Relaxed structures from a DFT study of these cases:
- dicarbonyl(methylcyclopentadienyl)(nitrosyl)molybdenum adsorbed on amorphous SiO2 with 4.1 OH per nm²
- the reaction O-H* + Mo(MeCp)(CO)2(NO) → O-Mo(CO)2(NO)* + MeCpH (Mo(MeCp)(CO)2(NO) = dicarbonyl(methylcyclopentadienyl)(nitrosyl)molybdenum) on amorphous SiO2 with 4.1 OH per nm²
- the reaction Mo(MeCp)(CO)2(NO) → Mo(MeCp)(CO)(NO)* + CO (Mo(MeCp)(CO)2(NO) = dicarbonyl(methylcyclopentadienyl)(nitrosyl)molybdenum) on amorphous SiO2 with 4.1 OH per nm²

They can include metastable forms and reference structures, such as a clean host or a free molecule. Learned potentials proposed many of the starting structures, and made any amorphous part.

A slab (C7H19MoNO62Si29), relaxed in r2SCAN+rVV10 with the first 34 atoms held:
119
Lattice="12.0481 0 0 -0.1842 12.0409 0 0 0 32.5" pbc="T T F"
H 6.495 8.504 6
H 1.397 2.37 6.221
H 5.891 4.253 6.189
H 11.44 11.547 6.236
O 0.269 11.59 6.618
O 0.771 2.226 6.933
O 8.161 3.645 7.092
H 10.634 4.226 7.212
Si 6.606 3.958 7.436
Si 6.571 8.685 7.449
Si 0.771 0.764 7.654
O 7.192 10.182 7.744
H 2.94 4.14 7.884
Si 9.444 3.98 8.027
O 5.941 2.668 8.148
O 7.549 7.546 8.092
O 5.076 8.57 8.086
O 2.237 0.405 8.21
O 6.488 5.182 8.481
O 9.145 0.083 8.704
O 11.695 0.874 8.784
O 9.067 5.368 8.81
O 3.884 10.753 8.875
O 9.703 2.679 8.951
Si 7.654 6.183 8.968
Si 7.948 10.878 9
Si 3.326 0.06 9.346
Si 10.2 1.178 9.301
Si 4.285 9.267 9.312
O 8.806 9.659 9.647
O 2.968 8.441 9.835
O 6.863 11.426 10.101
O 5.329 9.28 10.562
O 2.308 11.819 10.685
Si 3.015 4.296 9.333
O 2.995 5.891 9.478
O 4.471 1.167 9.662
Si 5.366 2.517 9.669
O 4.391 3.754 9.986
O 1.817 3.577 10.158
O 7.312 6.416 10.533
Si 2.84 7.025 10.588
O 6.532 2.625 10.812
O 10.358 1.093 10.9
Si 9.205 9.464 11.21
O 1.405 6.789 11.313
O 11.74 3.28 11.55
O 10.702 9.96 11.478
O 4.128 7.039 11.588
Si 1.308 3.306 11.674
O 8.999 7.952 11.704
Si 7.121 11.492 11.703
O 9.06 3.184 11.765
Si 10.469 2.36 11.914
Si 4.962 8.407 11.915
O 7.981 0.865 12.032
Si 7.63 2.438 11.992
Si 7.65 7.084 11.957
Si 2.011 0.275 12.144
O 8.189 10.36 12.098
O 1.946 1.907 12.225
O 0.34 11.762 12.366
O 6.412 8.008 12.484
O 1.712 4.564 12.649
O 5.885 11.352 12.741
Si 1.189 6.108 12.78
Si 11.443 10.539 12.793
O 3.993 9.272 12.868
O 7.925 6.051 13.161
O 2.772 11.624 13.27
O 10.738 1.815 13.399
O 11.737 6.094 13.415
O 0.256 9.291 13.351
O 7.175 2.757 13.521
O 1.98 7.162 13.745
O 10.353 11.18 13.828
Si 3.378 10.287 13.97
Si 1.184 8.447 14.386
Si 5.97 11.297 14.388
Si 10.384 0.646 14.461
H 8.031 10.418 14.491
Si 8.234 6.502 14.706
O 9.704 7.212 14.717
O 8.825 0.932 14.829
Si 7.475 1.831 14.836
Si 11.188 6.604 14.883
O 2.297 9.498 14.892
O 7.153 10.285 14.871
O 4.582 10.72 14.947
O 6.292 0.747 14.988
H 7.048 8.394 15.124
O 7.111 7.451 15.336
O 0.152 7.765 15.439
O 8.316 5.145 15.611
O 11.385 0.657 15.709
H 7.614 3.805 15.896
O 10.99 5.398 15.937
H 9.205 5.026 16.004
O 7.455 2.836 16.122
H 11.556 1.485 16.193
H 11.551 4.657 16.218
O 11.451 3.001 17.137
N 10.269 2.86 17.431
H 8.651 11.447 17.54
H 6.34 0.362 17.798
Mo 8.636 2.462 17.993
C 8.496 0.11 18.285
C 7.175 0.592 18.444
C 8.325 4.243 18.749
C 9.291 0.721 19.304
O 8.208 5.227 19.346
H 10.347 0.555 19.462
C 7.139 1.474 19.546
H 6.269 1.997 19.913
C 8.463 1.57 20.102
C 8.841 2.249 21.376
H 9.901 2.497 21.387
H 8.277 3.171 21.517
H 8.637 1.596 22.23

A slab (C7H19MoNO62Si29), relaxed in r2SCAN+rVV10 with the first 34 atoms held:
119
Lattice="12.0481 0 0 -0.1842 12.0409 0 0 0 32.5" pbc="T T F"
H 6.495 8.504 6
H 1.397 2.37 6.221
H 5.891 4.253 6.189
H 11.44 11.547 6.236
O 0.269 11.59 6.618
O 0.771 2.226 6.933
O 8.161 3.645 7.092
H 10.634 4.226 7.212
Si 6.606 3.958 7.436
Si 6.571 8.685 7.449
Si 0.771 0.764 7.654
O 7.192 10.182 7.744
H 2.94 4.14 7.884
Si 9.444 3.98 8.027
O 5.941 2.668 8.148
O 7.549 7.546 8.092
O 5.076 8.57 8.086
O 2.237 0.405 8.21
O 6.488 5.182 8.481
O 9.145 0.083 8.704
O 11.695 0.874 8.784
O 9.067 5.368 8.81
O 3.884 10.753 8.875
O 9.703 2.679 8.951
Si 7.654 6.183 8.968
Si 7.948 10.878 9
Si 3.326 0.06 9.346
Si 10.2 1.178 9.301
Si 4.285 9.267 9.312
O 8.806 9.659 9.647
O 2.968 8.441 9.835
O 6.863 11.426 10.101
O 5.329 9.28 10.562
O 2.308 11.819 10.685
Si 3.018 4.296 9.328
O 3.019 5.893 9.45
O 4.47 1.163 9.658
Si 5.362 2.514 9.664
O 4.388 3.749 9.988
O 1.81 3.595 10.149
O 7.323 6.422 10.535
Si 2.852 7.018 10.565
O 6.535 2.61 10.791
O 10.343 1.094 10.904
Si 9.195 9.477 11.218
O 1.401 6.788 11.257
O 11.73 3.283 11.528
O 10.669 10.021 11.528
O 4.134 7.024 11.571
Si 1.3 3.314 11.664
O 9.001 7.963 11.72
Si 7.097 11.484 11.705
O 9.037 3.18 11.758
Si 10.454 2.374 11.901
Si 4.956 8.398 11.91
Si 7.607 2.434 11.993
Si 7.655 7.084 11.965
Si 2.013 0.284 12.144
O 7.945 0.856 12.071
O 8.172 10.359 12.105
O 1.941 1.914 12.202
O 0.337 11.788 12.402
O 6.403 7.99 12.495
O 1.685 4.583 12.63
Si 1.173 6.128 12.726
O 5.851 11.286 12.714
O 3.956 9.246 12.847
Si 11.395 10.609 12.848
O 7.946 6.04 13.161
O 11.707 6.14 13.33
O 2.769 11.618 13.266
O 10.722 1.865 13.399
O 0.158 9.338 13.434
O 7.112 2.79 13.494
O 1.943 7.199 13.688
O 10.339 11.297 13.902
Si 3.364 10.269 13.957
Si 1.147 8.457 14.378
Si 5.953 11.239 14.365
Si 10.301 0.775 14.513
H 8.019 10.37 14.472
Si 8.249 6.406 14.724
Si 7.333 1.876 14.834
Si 11.211 6.565 14.836
O 9.709 7.129 14.786
O 7.142 10.237 14.849
O 6.249 0.702 14.899
O 8.77 1.112 14.905
O 2.265 9.501 14.879
O 4.575 10.653 14.935
O 2.829 2.933 15.233
H 7.026 8.258 15.183
O 7.118 7.317 15.399
O 0.158 7.713 15.436
O 8.377 5.02 15.588
O 11.139 5.248 15.801
H 0.062 0.858 15.858
O 11.158 0.98 15.863
N 3.799 2.969 15.936
H 11.882 4.641 15.858
H 9.293 4.844 15.869
H 7.478 3.755 15.971
O 7.07 2.859 16.105
H 5.553 6.223 17.052
Mo 5.068 3.16 17.183
C 4.897 1.287 17.699
H 3.102 5.29 17.732
C 5.332 5.442 17.762
O 4.696 0.218 18.105
C 4.045 4.952 18.135
H 7.353 4.848 18.495
C 6.279 4.736 18.558
C 4.209 3.957 19.145
C 5.614 3.838 19.418
H 3.423 3.445 19.679
H 7.274 2.743 20.223
C 6.233 2.966 20.459
H 5.698 2.021 20.557
H 6.211 3.462 21.434

A slab (C7H19MoNO62Si29), relaxed in r2SCAN+rVV10 with the first 34 atoms held:
119
Lattice="12.0481 0 0 -0.1842 12.0409 0 0 0 32.5" pbc="T T F"
H 6.495 8.504 6
H 1.397 2.37 6.221
H 5.891 4.253 6.189
H 11.44 11.547 6.236
O 0.269 11.59 6.618
O 0.771 2.226 6.933
O 8.161 3.645 7.092
H 10.634 4.226 7.212
Si 6.606 3.958 7.436
Si 6.571 8.685 7.449
Si 0.771 0.764 7.654
O 7.192 10.182 7.744
H 2.94 4.14 7.884
Si 9.444 3.98 8.027
O 5.941 2.668 8.148
O 7.549 7.546 8.092
O 5.076 8.57 8.086
O 2.237 0.405 8.21
O 6.488 5.182 8.481
O 9.145 0.083 8.704
O 11.695 0.874 8.784
O 9.067 5.368 8.81
O 3.884 10.753 8.875
O 9.703 2.679 8.951
Si 7.654 6.183 8.968
Si 7.948 10.878 9
Si 3.326 0.06 9.346
Si 10.2 1.178 9.301
Si 4.285 9.267 9.312
O 8.806 9.659 9.647
O 2.968 8.441 9.835
O 6.863 11.426 10.101
O 5.329 9.28 10.562
O 2.308 11.819 10.685
Si 3.036 4.305 9.327
O 3.042 5.902 9.435
O 4.467 1.163 9.658
Si 5.364 2.51 9.663
O 4.404 3.754 9.972
O 1.833 3.621 10.172
O 7.328 6.421 10.536
Si 2.863 7.014 10.56
O 6.546 2.581 10.778
O 10.348 1.092 10.904
O 1.411 6.763 11.247
Si 9.19 9.478 11.222
O 11.742 3.276 11.507
O 4.135 7.032 11.573
O 10.652 10.042 11.558
O 9.04 3.19 11.712
Si 1.31 3.32 11.675
O 9.004 7.962 11.722
Si 7.099 11.491 11.702
Si 10.453 2.388 11.882
Si 4.963 8.396 11.912
Si 7.621 2.432 11.974
Si 7.659 7.077 11.966
Si 2.013 0.285 12.145
O 7.967 0.851 12.077
O 8.154 10.348 12.108
O 1.952 1.919 12.219
O 0.329 11.811 12.415
O 6.41 7.986 12.496
O 1.642 4.577 12.678
Si 1.162 6.135 12.723
O 5.846 11.304 12.707
O 4.648 4.295 12.927
O 3.98 9.239 12.872
Si 11.37 10.65 12.875
O 7.956 6.037 13.164
O 2.771 11.6 13.248
O 11.688 6.166 13.315
O 10.692 1.916 13.396
O 7.164 2.79 13.479
O 0.127 9.383 13.485
O 1.921 7.221 13.679
O 10.31 11.362 13.917
Si 3.368 10.27 13.963
N 4.686 4.054 14.089
Si 1.131 8.475 14.388
H 8.001 10.319 14.387
Si 5.96 11.238 14.352
Si 10.302 0.845 14.538
Si 8.242 6.402 14.728
Si 7.322 1.914 14.842
Si 11.2 6.57 14.827
O 9.699 7.134 14.804
O 7.144 10.22 14.822
O 6.299 0.687 14.907
O 2.271 9.498 14.887
O 4.579 10.672 14.941
O 8.799 1.234 15.014
H 7.039 8.27 15.16
O 7.115 7.331 15.392
O 0.152 7.707 15.442
O 8.36 5.023 15.607
O 2.698 1.44 15.655
C 3.554 2.239 15.708
H 11.8 4.542 15.676
H 4.481 6.805 15.678
H 0.146 0.911 15.763
O 11.244 1.05 15.834
O 11.141 5.234 15.773
Mo 4.67 3.821 15.866
H 9.278 4.842 15.875
O 6.855 2.921 16.05
H 7.372 3.765 16.018
H 2.157 5.522 16.158
C 4.316 6.047 16.429
C 3.097 5.343 16.659
C 5.289 5.547 17.327
H 6.305 5.897 17.412
H 1.517 3.243 17.632
C 3.302 4.43 17.737
C 4.653 4.545 18.135
C 2.259 3.566 18.362
H 2.696 2.674 18.811
H 5.122 3.967 18.918
H 1.738 4.119 19.148
